Relaxed structures from a DFT study of the etch step CH3F(g) → CH3 (on 3 Ti) + F (on 3 Ti) (CH3F breaking its C-F bond) on bare Ti(0001)

They can include metastable forms and reference structures, such as a clean host or a free molecule. Learned potentials proposed many of the starting structures, and made any amorphous part.

A slab (CFH3Ti64, net moment 0.7 μB), relaxed in r2SCAN+rVV10 with the first 32 atoms held:
69
Lattice="11.7103 0 0 -5.8552 10.1414 0 0 0 27.5" pbc="T T F"
Ti 0 1.69 6
Ti 2.928 1.69 6
Ti 5.855 1.69 6
Ti 8.783 1.69 6
Ti -1.464 4.226 6
Ti 1.464 4.226 6
Ti 4.391 4.226 6
Ti 7.319 4.226 6
Ti -2.928 6.761 6
Ti 0 6.761 6
Ti 2.928 6.761 6
Ti 5.855 6.761 6
Ti -4.391 9.296 6
Ti -1.464 9.296 6
Ti 1.464 9.296 6
Ti 4.391 9.296 6
Ti 1.464 0.845 8.313
Ti 4.391 0.845 8.313
Ti 7.319 0.845 8.313
Ti 10.246 0.845 8.313
Ti 0 3.381 8.313
Ti 2.928 3.381 8.313
Ti 5.855 3.381 8.313
Ti 8.783 3.381 8.313
Ti -1.464 5.916 8.313
Ti 1.464 5.916 8.313
Ti 4.391 5.916 8.313
Ti 7.319 5.916 8.313
Ti -2.928 8.451 8.313
Ti 0 8.451 8.313
Ti 2.928 8.451 8.313
Ti 5.855 8.451 8.313
Ti 1.466 4.264 10.746
Ti -1.432 9.276 10.748
Ti 4.356 9.277 10.744
Ti 0.056 1.655 10.794
Ti 2.873 1.661 10.799
Ti 5.849 1.707 10.765
Ti 8.789 1.711 10.763
Ti -1.481 4.211 10.762
Ti 4.402 4.209 10.764
Ti 7.318 4.225 10.788
Ti -2.95 6.758 10.766
Ti 0.001 6.76 10.776
Ti 2.924 6.764 10.777
Ti 5.873 6.753 10.762
Ti 1.464 9.293 10.777
Ti -4.389 9.361 10.797
Ti 4.387 0.835 12.931
Ti 10.25 0.837 12.922
Ti 0.005 3.382 12.92
Ti 2.917 3.384 12.934
Ti -2.922 8.456 12.933
Ti 5.848 8.457 12.921
Ti 7.32 0.847 12.958
Ti 5.856 3.381 12.988
Ti 8.779 3.381 12.99
Ti -1.468 5.913 12.958
Ti 1.463 5.922 12.986
Ti 4.392 5.913 12.957
Ti 7.317 5.913 12.99
Ti 0.006 8.447 12.984
Ti 2.923 8.449 12.987
Ti 1.462 0.846 13.18
F 1.518 0.838 15.426
H 11.492 0.052 16.137
H -0.051 1.839 16.246
C 0.449 0.88 16.37
H 0.907 0.778 17.35

A slab (CFH3Ti64, net moment 1.4 μB), relaxed in r2SCAN+rVV10 with the first 32 atoms held:
69
Lattice="11.7103 0 0 -5.8552 10.1414 0 0 0 27.5" pbc="T T F"
Ti 0 1.69 6
Ti 2.928 1.69 6
Ti 5.855 1.69 6
Ti 8.783 1.69 6
Ti -1.464 4.226 6
Ti 1.464 4.226 6
Ti 4.391 4.226 6
Ti 7.319 4.226 6
Ti -2.928 6.761 6
Ti 0 6.761 6
Ti 2.928 6.761 6
Ti 5.855 6.761 6
Ti -4.391 9.296 6
Ti -1.464 9.296 6
Ti 1.464 9.296 6
Ti 4.391 9.296 6
Ti 1.464 0.845 8.313
Ti 4.391 0.845 8.313
Ti 7.319 0.845 8.313
Ti 10.246 0.845 8.313
Ti 0 3.381 8.313
Ti 2.928 3.381 8.313
Ti 5.855 3.381 8.313
Ti 8.783 3.381 8.313
Ti -1.464 5.916 8.313
Ti 1.464 5.916 8.313
Ti 4.391 5.916 8.313
Ti 7.319 5.916 8.313
Ti -2.928 8.451 8.313
Ti 0 8.451 8.313
Ti 2.928 8.451 8.313
Ti 5.855 8.451 8.313
Ti 0.001 1.689 10.832
Ti 2.929 1.686 10.764
Ti 5.857 1.695 10.771
Ti 8.782 1.688 10.763
Ti -1.463 4.231 10.763
Ti 1.463 4.231 10.763
Ti 4.396 4.227 10.764
Ti 7.312 4.229 10.763
Ti -2.932 6.759 10.77
Ti 0.001 6.763 10.779
Ti 2.932 6.76 10.77
Ti 5.854 6.753 10.762
Ti -4.386 9.295 10.763
Ti -1.461 9.294 10.779
Ti 1.462 9.296 10.779
Ti 4.387 9.298 10.763
Ti 2.933 3.382 12.942
Ti 8.774 3.386 12.94
Ti 5.855 8.44 12.938
Ti 1.515 0.813 12.995
Ti 4.402 0.849 12.972
Ti 7.312 0.849 12.973
Ti 10.196 0.816 12.997
Ti -0.002 3.442 12.991
Ti 5.854 3.384 12.972
Ti -1.472 5.924 12.972
Ti 1.473 5.922 12.973
Ti 4.393 5.912 12.971
Ti 7.316 5.915 12.971
Ti -2.927 8.442 12.974
Ti 2.927 8.441 12.973
Ti 0.002 8.452 12.98
F -0.018 1.675 14.787
C -0.05 1.653 16.244
H -0.019 0.603 16.52
H -0.98 2.139 16.522
H 0.83 2.203 16.563
